Relaxed surfaces of MnFeNiSi (F-43m)

Miller indices refer to the conventional cell with roughly a = 5.6 Å. A slab's termination, or an adsorbate's site, needn't be the most stable one. Unless it was free, the lattice is the bulk crystal's, which may come from another functional.

A (110) slab (5 Fe, 5 Mn, 5 Ni and 5 Si atoms, net moment 24.2 μB), relaxed in RPBE:
20
Lattice="4.0395 0 0 0 5.7128 0 0 0 22.3591" pbc="T T F"
Mn 0 2.864 7.001
Fe 2.02 1.322 7.216
Ni 2.02 4.348 7.243
Si 0 5.701 7.217
Si 2.02 2.858 9.103
Mn 2.02 0.014 9.199
Ni 0 1.458 9.183
Fe 0 4.279 9.183
Si 0 0.003 11.18
Fe 2.02 1.453 11.18
Mn 0 2.862 11.18
Ni 2.02 4.263 11.18
Mn 2.02 0.014 13.16
Ni 0 1.458 13.176
Fe 0 4.279 13.176
Si 2.02 2.858 13.256
Fe 2.02 1.322 15.143
Ni 2.02 4.348 15.116
Si 0 5.701 15.142
Mn 0 2.864 15.358

A (110) slab with H added as an adsorbate (10 Fe, 1 H, 10 Mn, 10 Ni and 10 Si atoms, net moment 48.3 μB), relaxed in RPBE with the first 24 atoms held:
41
Lattice="4.0395 5.7128 0 -4.0395 5.7128 0 0 0 22.3591" pbc="T T F"
Mn 0 2.864 5.751
Mn 0 8.577 5.751
Ni -2.02 4.348 5.993
Ni 2.02 4.348 5.993
Si 0 5.701 5.967
Fe -2.02 7.035 5.966
Fe 2.02 7.035 5.966
Si 0 11.414 5.967
Ni 0 1.458 7.933
Si -2.02 2.858 7.853
Si 2.02 2.858 7.853
Fe 0 4.279 7.933
Mn -2.02 5.727 7.949
Mn 2.02 5.727 7.949
Ni 0 7.171 7.933
Fe 0 9.992 7.933
Si 0 0.003 9.93
Mn 0 2.862 9.93
Ni -2.02 4.263 9.93
Ni 2.02 4.263 9.93
Si 0 5.716 9.93
Fe -2.02 7.166 9.93
Fe 2.02 7.166 9.93
Mn 0 8.574 9.93
Ni -0.004 1.466 11.937
Fe -0.004 4.281 11.922
Mn -2.019 5.743 11.906
Mn 2.02 5.715 11.919
Ni 0.004 7.178 11.937
Fe 0.004 9.994 11.921
Si -2.02 2.858 12.023
Si 2.02 2.859 11.96
Ni 2.021 4.302 13.871
Ni -2.019 4.364 13.854
Si 0 5.695 13.89
Fe -2.019 7.043 13.921
Fe 2.02 7.015 13.907
Si 0.002 11.409 13.889
Mn -0.022 2.861 14.135
Mn 0.024 8.575 14.134
H -2.021 8.56 14.846

A (110) slab with N added as an adsorbate (10 Fe, 10 Mn, 1 N, 10 Ni and 10 Si atoms, net moment 45.3 μB), relaxed in RPBE with the first 24 atoms held:
41
Lattice="4.0395 5.7128 0 -4.0395 5.7128 0 0 0 22.3591" pbc="T T F"
Mn 0 2.864 5.751
Mn 0 8.577 5.751
Ni -2.02 4.348 5.993
Ni 2.02 4.348 5.993
Si 0 5.701 5.967
Fe -2.02 7.035 5.966
Fe 2.02 7.035 5.966
Si 0 11.414 5.967
Ni 0 1.458 7.933
Si -2.02 2.858 7.853
Si 2.02 2.858 7.853
Fe 0 4.279 7.933
Mn -2.02 5.727 7.949
Mn 2.02 5.727 7.949
Ni 0 7.171 7.933
Fe 0 9.992 7.933
Si 0 0.003 9.93
Mn 0 2.862 9.93
Ni -2.02 4.263 9.93
Ni 2.02 4.263 9.93
Si 0 5.716 9.93
Fe -2.02 7.166 9.93
Fe 2.02 7.166 9.93
Mn 0 8.574 9.93
Ni 0.015 1.477 11.943
Si 2.02 2.858 11.92
Mn -2.019 5.695 11.919
Mn 2.021 5.751 11.93
Ni -0.014 7.189 11.942
Si -2.019 2.88 11.972
Fe 0.027 4.268 11.965
Fe -0.026 9.98 11.964
Si -0.007 0.035 13.894
Ni -2.016 4.276 13.879
Si 0.016 5.748 13.895
Fe -2.017 6.944 13.893
Fe 2.023 7.183 13.873
Ni 2.023 4.569 14.028
Mn 0.129 2.892 14.217
Mn -0.122 8.606 14.21
N -2.014 8.527 14.754

A (110) slab (10 Fe, 10 Mn, 10 Ni and 10 Si atoms, net moment 48.4 μB), relaxed in RPBE with the first 24 atoms held:
40
Lattice="4.0395 5.7128 0 -4.0395 5.7128 0 0 0 22.3591" pbc="T T F"
Mn 0 2.864 5.751
Mn 0 8.577 5.751
Ni -2.02 4.348 5.993
Ni 2.02 4.348 5.993
Si 0 5.701 5.967
Fe -2.02 7.035 5.966
Fe 2.02 7.035 5.966
Si 0 11.414 5.967
Ni 0 1.458 7.933
Si -2.02 2.858 7.853
Si 2.02 2.858 7.853
Fe 0 4.279 7.933
Mn -2.02 5.727 7.949
Mn 2.02 5.727 7.949
Ni 0 7.171 7.933
Fe 0 9.992 7.933
Si 0 0.003 9.93
Mn 0 2.862 9.93
Ni -2.02 4.263 9.93
Ni 2.02 4.263 9.93
Si 0 5.716 9.93
Fe -2.02 7.166 9.93
Fe 2.02 7.166 9.93
Mn 0 8.574 9.93
Ni 0 1.458 11.925
Fe 0 4.279 11.926
Mn -2.02 5.728 11.909
Mn 2.02 5.727 11.909
Ni 0 7.171 11.925
Fe 0 9.991 11.926
Si -2.02 2.857 12.007
Si 2.02 2.857 12.007
Ni -2.019 4.349 13.867
Ni 2.02 4.349 13.867
Si 0 5.7 13.892
Fe -2.019 7.033 13.894
Fe 2.02 7.032 13.892
Si 0.001 11.413 13.892
Mn 0.001 2.863 14.106
Mn 0 8.576 14.106
